Relaxed surfaces of As2AlGa (P-4m2)

Miller indices refer to the conventional cell with roughly a = 4.0 Å, c = 5.7 Å. A slab's termination, or an adsorbate's site, needn't be the most stable one. Unless it was free, the lattice is the bulk crystal's, which may come from another functional.

A (100) slab (4 Al, 8 As and 4 Ga atoms), relaxed in r2SCAN+rVV10 with the first 8 atoms held:
16
Lattice="4.0012 0 0 0 5.6517 0 0 0 27.9442" pbc="T T F"
Ga 2.001 2.826 10.971
As 0 4.241 10.971
Al 0 0 12.972
As 2.001 1.41 12.972
Ga 2.001 2.826 14.972
As 0 4.241 14.972
Al 0 0 16.973
As 2.001 1.41 16.973
As 0 4.39 6.759
Ga 2.001 3.221 7.442
Al 0 5.607 8.902
As 2.001 1.369 8.988
Ga 2.001 2.785 19.041
As 0 4.215 18.973
Al 0 0.402 20.544
As 2.001 1.583 21.197

A (112) slab (7 Al, 14 As and 7 Ga atoms), relaxed in r2SCAN+rVV10:
28
Lattice="5.6585 0 0 0 7.9975 0 0 0 25.9401" pbc="T T F"
As 1.312 0.001 6.736
As 1.334 3.989 6.744
Ga 2.504 1.986 7.42
Al 2.491 6 7.427
Al 0.104 3.995 8.873
Ga 0.103 7.991 8.891
As 4.341 1.995 8.993
As 4.339 5.991 8.978
As 1.471 3.988 10.942
Al 2.904 1.994 10.992
Ga 2.902 5.987 10.987
As 1.48 7.992 10.955
As 4.329 1.99 12.972
Ga 0.088 3.989 12.97
As 4.329 5.988 12.968
Al 0.083 7.988 12.97
Al 2.904 5.984 14.948
Ga 2.902 1.991 14.953
As 1.471 3.99 14.999
As 1.48 7.984 14.985
As 4.341 5.983 16.947
As 4.339 1.987 16.962
Ga 0.103 7.985 17.049
Al 0.104 3.983 17.067
Al 2.491 1.978 18.513
Ga 2.504 5.992 18.521
As 1.334 3.989 19.196
As 1.312 7.977 19.204

A (001) slab (6 Al, 12 As and 6 Ga atoms), relaxed in r2SCAN+rVV10:
24
Lattice="5.6585 0 0 0 5.6585 0 0 0 30.895" pbc="T T F"
Ga 2.829 0 8.162
As 4.438 1.609 8.272
As 1.22 4.049 8.272
Al 0 0 9.778
Al 2.829 2.829 9.778
As 1.416 1.413 11.208
As 4.243 4.245 11.208
Ga 2.829 0 12.623
Ga 0 2.829 12.621
As 4.244 1.415 14.038
As 1.415 4.244 14.038
Al 0 0 15.447
Al 2.829 2.829 15.447
As 1.415 1.415 16.857
As 4.244 4.244 16.857
Ga 2.829 0 18.274
Ga 0 2.829 18.272
As 4.245 1.416 19.687
As 1.413 4.243 19.687
Al 0 0 21.117
Al 2.829 2.829 21.117
As 1.609 1.22 22.623
As 4.049 4.438 22.623
Ga 0 2.829 22.733

A (210) slab (14 Al, 28 As and 14 Ga atoms), relaxed in r2SCAN+rVV10:
56
Lattice="8.9469 0 0 0 11.3033 0 0 0 26.4657" pbc="T T F"
As 2.391 10.452 7.011
As 4.037 0.964 7.591
As 4.331 6.979 7.648
Ga 6.528 7.857 7.72
Al 8.21 6.116 8.33
Al 0.444 11.006 8.299
As 7.045 4.055 8.504
Ga 2.894 8.643 8.68
As 7.199 10.003 8.693
Ga 2.886 2.372 9.129
Al 5.365 5.628 9.464
Al 5.285 0.051 9.574
As 1.004 7.202 9.601
As 0.769 1.508 9.832
Ga 7.884 3.028 10.521
As 3.586 4.245 10.502
Ga 8.083 8.547 10.571
As 3.641 9.898 10.642
As 6.22 1.45 11.388
Al 1.77 5.678 11.37
As 6.271 7.051 11.377
Al 1.822 -0.001 11.514
Ga 4.453 2.832 12.345
As 8.929 4.292 12.321
Ga 4.535 8.47 12.373
As 8.937 9.94 12.387
Al 7.127 0.082 13.226
Al 7.188 5.734 13.239
As 2.691 7.073 13.175
As 2.677 1.421 13.291
Ga 0.833 2.818 14.092
As 5.378 4.289 14.079
Ga 0.915 8.483 14.121
As 5.386 9.944 14.145
Al 3.546 5.651 14.952
Al 3.599 0.027 15.096
As 8.044 1.399 15.088
As 8.096 7.102 15.078
As 1.727 4.246 15.824
Ga 6.232 2.895 15.895
Ga 6.431 8.68 15.945
As 1.782 9.896 15.964
As 4.599 7.16 16.633
As 4.364 1.55 16.865
Al 0.083 5.703 16.891
Al 0.003 11.279 17.002
Ga 2.482 8.024 17.336
Ga 2.475 2.991 17.786
As 7.116 4.351 17.773
As 7.27 9.706 17.962
Al 6.105 0.465 18.136
Al 4.924 5.355 18.167
Ga 7.787 2.205 18.746
As 1.037 1.328 18.818
As 1.331 6.616 18.875
As 2.977 4.801 19.455
